Relaxed surfaces of In2O3 (R-3)

Miller indices refer to the conventional cell with roughly a = 9.2 Å, c = 10.8 Å. A slab's termination, or an adsorbate's site, needn't be the most stable one. Unless it was free, the lattice is the bulk crystal's, which may come from another functional.

A (21-34) slab (48 In and 72 O atoms), relaxed in r2SCAN:
120
Lattice="6.4081 0 0 0.2467 20.3793 0 0 0 25.513" pbc="T T F"
O 0.809 14.53 7.235
O 4.37 16.047 7.157
O 1.279 5.43 7.448
O 6.313 10.509 7.408
O 5.893 18.397 7.359
In 4.78 9.026 7.515
In 0.616 12.479 7.513
In 6.399 16.421 7.638
O 2.833 8.354 7.655
O 6.282 2.003 7.797
In 3.216 6.125 7.79
O 5.161 7.012 7.832
O 2.67 12.674 7.791
In 3.807 18.052 7.79
O 3.867 20.135 7.77
O 3.544 4.027 7.86
In 2.868 14.848 7.924
In 6.043 20.374 8.141
In 1.48 3.387 8.183
O 2.018 16.855 8.258
In 4.706 2.901 9.143
In 0.269 6.309 9.112
O 4.287 10.071 9.322
O 5.788 12.562 9.266
O 1.163 19.723 9.531
O 6.435 4.183 9.552
In 3.547 12.067 9.612
In 2.928 0.133 9.743
O 2.504 2.217 9.683
In 6.322 10.465 9.679
O 2.439 6.499 9.786
In 2.605 8.707 9.804
O 3.698 14.293 9.821
O 6.157 16.341 9.808
O 0.456 8.416 9.933
O 3.643 18.336 9.947
O 4.974 0.869 10.036
O 1.889 10.854 10.237
In 1.529 17.671 10.269
In 5.859 14.357 10.364
O 5.573 6.282 11.147
O 4.178 3.818 11.155
In 0.081 0.264 11.417
In 4.719 17.274 11.383
In 3.457 5.861 11.507
O 3.647 8.227 11.608
O 1.038 13.706 11.572
In 6.191 4.268 11.656
O 6.528 18.421 11.7
O 2.289 0.333 11.814
O 6.046 10.428 11.807
O 3.562 12.356 11.833
O 2.568 16.545 11.785
In 2.541 2.603 11.859
In 5.839 8.241 11.904
In 3.027 14.469 11.884
O 0.387 2.273 12.181
O 1.8 4.69 12.219
O 5.078 15.2 12.193
In 1.42 11.635 12.254
O 5.405 0.176 13.332
O 0.96 7.628 13.32
In 4.618 11.193 13.259
O 4.238 18.138 13.294
In 3.011 8.359 13.629
In 0.199 14.587 13.609
O 3.502 2.116 13.699
O 3.47 6.283 13.728
O 2.476 10.472 13.68
O 6.4 12.401 13.706
In 3.497 20.225 13.654
O 5.918 4.407 13.813
O 5 9.122 13.941
O 2.391 14.601 13.905
In 6.255 18.561 13.857
In 2.581 16.968 14.006
In 5.711 2.185 14.096
In 1.319 5.554 14.13
O 0.466 16.547 14.366
O 1.86 19.01 14.358
In 0.18 8.471 15.149
In 4.509 5.157 15.244
O 4.149 11.974 15.276
O 0.818 1.58 15.477
O 2.395 4.492 15.566
O 5.582 14.413 15.58
O 6.289 6.488 15.705
O 2.34 8.536 15.692
In 3.433 14.122 15.709
O 3.599 16.33 15.727
O 3.288 0.232 15.83
In 2.863 2.316 15.77
In 6.124 12.363 15.834
In 2.491 10.761 15.901
O 4.875 3.106 15.983
O 6.011 18.646 15.961
O 0.25 10.266 16.247
O 1.751 12.758 16.191
In 5.769 16.519 16.402
In 1.332 19.928 16.37
O 4.02 5.973 17.255
In 4.558 19.441 17.33
In 6.403 2.454 17.372
In 3.17 7.98 17.589
O 5.917 0.446 17.716
O 2.171 2.693 17.743
In 2.231 4.777 17.723
O 3.368 10.154 17.722
O 0.877 15.816 17.681
In 2.822 16.704 17.723
O 2.494 18.801 17.653
In 6.048 6.407 17.875
O 3.205 14.475 17.858
In 5.422 10.349 18.001
In 1.258 13.802 17.998
O 6.133 12.32 18.105
O 4.759 17.398 18.065
O 0.145 4.432 18.154
O 5.229 8.299 18.278
O 1.668 6.781 18.356

A (0001) slab (48 In and 72 O atoms), relaxed in r2SCAN:
120
Lattice="9.1492 0 0 0 15.8469 0 0 0 25.2234" pbc="T T F"
In 9.142 0.008 7.149
O 7.912 3.755 8.03
O 1.901 4.968 8.009
O 8.442 7.092 8.047
O 3.344 11.712 7.97
O 6.505 12.906 7.997
O 3.883 15.033 7.99
O 7.465 0.133 8.316
O 0.957 1.38 8.324
O 0.724 14.326 8.297
O 5.264 6.361 8.501
O 2.84 8.112 8.463
O 5.593 9.325 8.474
In 5.336 0.452 8.727
In 2.293 3.098 8.741
In 6.087 4.485 8.75
In 6.819 10.965 8.743
In 1.526 12.304 8.73
In 0.801 8.34 8.768
In 0.001 5.297 8.924
In 4.567 13.185 8.862
In 3.263 6.21 9.28
In 6.727 7.673 9.268
In 3.729 9.904 9.251
O 3.464 1.451 9.432
In 8.267 2.176 9.431
O 6.126 2.267 9.418
O 4.065 4.139 9.433
O 8.125 9.384 9.405
O 8.672 12.119 9.412
In 7.698 14.004 9.406
In 2.285 15.524 9.406
O 1.589 10.278 9.453
O 0.728 3.492 10.131
O 5.279 11.568 10.129
O 2.691 13.487 10.098
O 5.712 14.72 10.107
O 7.355 5.451 10.167
O 1.142 6.708 10.151
In 0.005 10.556 10.833
In 4.571 2.661 10.851
O 8.32 1.657 11.505
O 3.537 6.373 11.505
O 6.438 7.787 11.48
O 3.766 9.598 11.478
O 8.104 14.319 11.487
O 1.847 15.721 11.497
O 5.206 1.128 12.195
O 2.959 2.84 12.212
In 0.837 3.173 12.205
O 5.588 3.932 12.201
In 6.895 5.679 12.184
In 1.456 7.045 12.189
O 0.619 9.047 12.18
O 7.511 10.794 12.158
In 5.357 11.044 12.151
O 0.978 11.88 12.183
In 2.323 13.542 12.178
In 6.006 14.981 12.183
In 0 0 12.612
In 4.575 7.923 12.612
In 3.143 0.866 13.041
In 6.827 2.304 13.045
O 8.171 3.967 13.041
O 8.531 6.8 13.043
In 7.693 8.802 13.034
In 2.254 10.168 13.04
O 3.561 11.915 13.022
In 8.312 12.674 13.018
O 6.19 13.007 13.012
O 3.943 14.718 13.029
In 3.792 4.803 13.072
O 1.638 5.053 13.065
O 7.302 0.126 13.726
O 1.045 1.528 13.736
O 5.383 6.249 13.746
O 2.711 8.059 13.744
O 5.612 9.474 13.718
O 0.829 14.19 13.719
In 9.144 5.291 14.39
In 4.578 13.186 14.373
O 3.437 1.127 15.117
O 6.458 2.36 15.126
O 3.87 4.279 15.094
O 8.007 9.139 15.073
O 1.794 10.395 15.056
O 8.421 12.355 15.092
In 6.864 0.323 15.818
In 1.451 1.843 15.817
O 0.477 3.727 15.812
O 7.56 5.569 15.77
O 1.024 6.463 15.819
O 5.085 11.708 15.79
O 3.024 13.58 15.805
In 0.882 13.671 15.793
O 5.685 14.396 15.791
In 5.886 9.637 15.944
In 5.42 5.943 15.973
In 2.422 8.174 15.955
In 9.148 10.55 16.299
In 4.583 2.662 16.361
In 7.623 3.543 16.493
In 2.33 4.882 16.48
In 8.348 7.507 16.456
In 3.062 11.362 16.474
In 6.857 12.749 16.482
In 3.813 15.395 16.496
O 3.556 6.522 16.75
O 3.885 9.486 16.722
O 6.31 7.735 16.76
O 8.425 1.521 16.926
O 8.192 14.467 16.9
O 1.684 15.714 16.908
O 5.266 0.814 17.233
O 2.644 2.941 17.227
O 0.707 8.755 17.176
O 7.248 10.879 17.215
O 1.237 12.092 17.194
O 5.805 4.135 17.254
In 0.008 15.839 18.074
